Relaxed surfaces of InCuMgZnSe4 (I-4)

Miller indices refer to the conventional cell with roughly a = 5.8 Å, c = 11.6 Å. A slab's termination, or an adsorbate's site, needn't be the most stable one. Unless it was free, the lattice is the bulk crystal's, which may come from another functional.

A (110) slab (3 Cu, 3 In, 3 Mg, 12 Se and 3 Zn atoms), relaxed in r2SCAN+rVV10 with the first 8 atoms held:
24
Lattice="7.0707 0 0 -2.3175 6.6801 0 0 0 24.767" pbc="T T F"
Se -1.181 5.789 11.269
Mg 3.535 0 11.382
Zn -1.159 3.34 11.382
Se 3.591 2.558 11.494
In 0 0 13.431
Se 0.078 2.598 13.365
Cu 2.377 3.34 13.431
Se 2.324 5.755 13.498
Se -1.192 6.008 7.021
Se 3.453 2.515 7.173
Zn 3.146 0.191 7.794
Mg 5.647 3.658 7.755
Cu -2.116 6.557 9.145
In 2.343 3.382 9.34
Se 2.511 5.978 9.276
Se -0.036 2.357 9.426
Se 3.564 2.418 15.316
Mg -1.123 3.28 15.556
Se -1.058 5.855 15.554
Zn 1.275 6.658 15.556
Cu 6.776 0.295 16.93
In 2.074 3.593 17.03
Se 2.418 6.037 17.609
Se -0.075 2.473 17.738

A (110) slab (6 Cu, 6 In, 6 Mg, 24 Se and 6 Zn atoms), relaxed in r2SCAN+rVV10 with the first 24 atoms held:
48
Lattice="8.1986 0 0 0 11.5222 0 0 0 26.6378" pbc="T T F"
Se 8.132 4.318 11.157
Se 4.033 10.079 11.157
Mg 2.05 2.881 11.269
Zn 6.149 2.881 11.269
Zn 2.05 8.642 11.269
Mg 6.149 8.642 11.269
Se 4.166 4.318 11.382
Se 0.067 10.079 11.382
Cu 0 0 13.319
In 4.099 0 13.319
Se 6.261 1.443 13.252
In 0 5.761 13.319
Cu 4.099 5.761 13.319
Se 2.162 7.204 13.252
Se 1.937 1.443 13.385
Se 6.037 7.204 13.385
Se 4.033 4.318 15.256
Se 8.132 10.079 15.256
Zn 2.05 2.881 15.369
Mg 6.149 2.881 15.369
Mg 2.05 8.642 15.369
Zn 6.149 8.642 15.369
Se 0.067 4.318 15.481
Se 4.166 10.079 15.481
Se 5.7 10.589 7.376
Se 2.746 4.4 7.528
Zn 3.54 2.372 8.364
Mg 4.374 8.815 8.531
Cu 4.323 0.098 9.104
Se 5.987 2.043 9.072
Se 6.214 7.152 9.14
Se 2.106 7.582 9.095
In 7.558 11.387 9.108
Cu 1.26 5.138 9.313
In 4.092 5.763 9.261
Se 1.962 0.908 9.415
Se 2.137 6.669 17.223
Cu 2.84 10.899 17.325
In 0.008 0.002 17.377
Se 6.084 1.391 17.498
Se 1.993 1.821 17.543
In 4.74 5.626 17.53
Cu 7.975 5.859 17.534
Se 6.311 7.804 17.566
Mg 7.924 3.054 18.107
Zn 0.559 8.133 18.273
Se 1.354 10.161 19.11
Se 6.597 4.828 19.261

A (102) slab (5 Cu, 5 In, 5 Mg, 20 Se and 5 Zn atoms), relaxed in r2SCAN+rVV10 with the first 8 atoms held:
40
Lattice="5.7973 0 0 0 16.3461 0 0 0 22.6911" pbc="T T F"
In 2.899 2.005 11.344
Se 1.417 4.14 11.256
Zn 2.899 6.091 11.344
Se 1.576 8.156 11.319
Cu 2.899 10.178 11.344
Mg 2.899 14.264 11.344
Se 1.482 12.133 11.435
Se 1.323 16.283 11.365
Se 1.236 3.975 6.957
Se 1.388 8.206 7.136
Se 1.453 12.191 7.07
Se 1.266 16.186 7.14
Mg 2.518 1.894 7.672
In 2.452 5.981 7.817
Zn 2.524 10.229 7.824
Cu 2.389 14.235 7.795
Cu 0.227 4.016 9.147
In 0.054 12.35 9.216
Se 4.275 14.389 9.217
Zn 0.036 16.308 9.171
Se 4.49 2.066 9.265
Mg 5.769 8.155 9.296
Se 4.446 5.944 9.402
Se 4.302 10.215 9.387
Se 4.387 10.211 13.265
Se 4.191 6.023 13.408
Zn 5.774 12.202 13.397
Se 4.501 14.333 13.364
Se 4.41 1.862 13.459
Mg 0.034 4.043 13.518
In 0.05 8.013 13.468
Cu 0.225 16.296 13.537
Zn 2.517 2.104 14.926
Cu 2.353 6.048 14.914
Mg 2.53 10.148 14.937
In 2.436 14.419 14.879
Se 1.237 12.254 15.521
Se 1.411 4.037 15.614
Se 1.303 0.151 15.68
Se 1.368 8.067 15.658

A (101) slab (6 Cu, 6 In, 6 Mg, 24 Se and 6 Zn atoms), relaxed in r2SCAN+rVV10 with the first 22 atoms held:
48
Lattice="7.0707 0 0 -2.3175 10.5754 0 0 0 29.8761" pbc="T T F"
Se -0.078 4.766 11.815
Se 2.299 10.054 11.815
Cu 4.694 4.246 12.349
Cu 0 9.534 12.349
Se 1.103 0.954 12.966
Se 3.48 6.242 12.966
Zn 5.853 0.547 13.643
Zn 1.159 5.835 13.643
Se 4.746 2.669 14.179
Se 0.052 7.957 14.179
In 2.317 2.136 14.938
In 4.694 7.424 14.938
Se 1.181 4.375 15.613
Se 3.557 9.663 15.613
Mg 5.853 3.725 16.233
Mg 1.159 9.013 16.233
Se 2.24 0.547 16.994
Se 4.616 5.835 16.994
Cu 7.012 0.027 17.527
Cu 2.317 5.314 17.527
Se 5.797 2.023 18.145
Se 1.103 7.31 18.145
Se 3.463 0.112 7.648
Se -1.119 5.267 7.58
Cu 1.98 8.685 8.181
Zn 4.086 4.821 8.835
Se 0.093 1.642 8.876
Zn -0.817 10.303 8.967
Se 2.478 6.688 9.077
In -0.043 6.221 9.645
In 4.809 1.008 9.699
Se 3.558 3.198 10.477
Se -1.121 8.492 10.473
Mg 1.086 2.64 11.013
Mg 3.512 7.949 11.07
Zn -1.213 6.93 18.779
Zn 3.504 1.559 18.861
Se 2.296 3.689 19.326
Se 4.703 9 19.368
In -0.108 3.046 20.234
In 2.235 8.557 20.165
Se 5.745 5.359 20.696
Se 3.555 0.224 20.889
Mg 3.25 5.134 21.133
Mg -1.254 10.52 21.078
Cu 0.431 6.281 21.745
Se -0.041 1.735 22.347
Se 2.391 7.131 22.376

A (121) slab (5 Cu, 5 In, 5 Mg, 20 Se and 5 Zn atoms), relaxed in r2SCAN+rVV10 with the first 15 atoms held:
40
Lattice="7.0707 0 0 0.0591 10.8262 0 0 0 26.7664" pbc="T T F"
Se 2.299 2.264 11.157
Cu 7.071 1.552 11.376
Se 1.24 6.286 11.775
Mg 5.912 5.42 12.008
Se 0.111 10.118 12.229
In 4.753 9.287 12.641
Se 5.857 3.01 12.873
Zn 3.535 2.328 13.273
Se 4.675 6.908 13.686
Cu 2.377 6.196 13.905
Se 3.557 0.104 14.304
Mg 1.218 10.063 14.538
Se 2.429 3.935 14.758
In 7.071 3.104 15.17
Se 1.162 7.653 15.402
Se 2.461 0.821 7.064
Se 1.199 4.769 7.745
In 0.465 10.811 8.098
Se 0.066 8.33 8.483
Zn 6.345 3.942 8.688
Mg 3.464 0.819 9.331
Se 5.87 1.664 9.277
Cu 5.107 7.838 9.47
Se 4.776 5.489 9.727
In 2.307 4.639 9.986
Se 3.48 9.258 10.397
Zn 1.136 8.44 10.642
Zn 5.888 7.063 15.756
Se 0.231 0.776 16.404
Cu 4.228 10.687 16.508
Se 5.812 4.765 16.748
Mg 3.446 3.79 17.174
Se 4.688 8.474 17.384
In 2.188 7.646 17.806
Zn 2.048 0.335 18.029
Cu 0.547 4.951 18.063
Se 4.071 1.484 18.302
Mg 6.065 10.381 18.38
Se 2.509 5.367 19.018
Se 1.163 9.481 19.43

A (110) slab (6 Cu, 6 In, 6 Mg, 24 Se and 6 Zn atoms), relaxed in r2SCAN+rVV10:
48
Lattice="8.1986 0 0 0 11.5222 0 0 0 26.771" pbc="T T F"
Se 2.153 7.251 7.11
Se 5.978 7.27 7.213
Cu 4.048 6.19 7.903
In 8.184 6.361 7.982
Mg 2.264 8.842 9.149
Zn 6.004 8.832 9.137
Se 8.173 10.056 9.13
Se 4.221 10.383 9.101
Se 0.002 4.033 9.216
Se 4.008 4.208 9.201
Mg 6.051 2.877 9.814
Zn 2.045 3.052 9.919
Cu 8.189 5.669 11.103
Se 6.275 7.18 11.132
Se 1.926 7.17 11.231
Cu 4.1 11.153 11.299
In 0.018 11.325 11.32
Se 2.201 1.256 11.424
In 4.116 5.78 11.386
Se 6.023 1.184 11.605
Se 8.14 4.263 13.176
Zn 1.959 8.506 13.296
Mg 6.184 8.544 13.285
Se 4.001 9.925 13.329
Se 4.198 4.164 13.441
Zn 6.239 2.745 13.475
Mg 2.015 2.783 13.486
Se 0.059 10.024 13.595
Se 2.176 6.945 15.166
Se 5.997 7.017 15.347
In 4.083 0.019 15.385
Se 6.272 1.409 15.54
Cu 4.098 5.392 15.472
In 8.18 5.564 15.451
Se 1.923 1.419 15.639
Cu 0.01 11.43 15.668
Zn 6.154 8.813 16.852
Mg 2.148 8.638 16.957
Zn 2.195 3.071 17.634
Mg 5.934 3.081 17.622
Se 0.026 4.295 17.641
Se 8.197 9.794 17.555
Se 4.19 9.969 17.57
Se 3.977 4.622 17.67
In 0.014 0.6 18.789
Cu 4.15 0.429 18.868
Se 2.22 1.508 19.558
Se 6.045 1.49 19.661
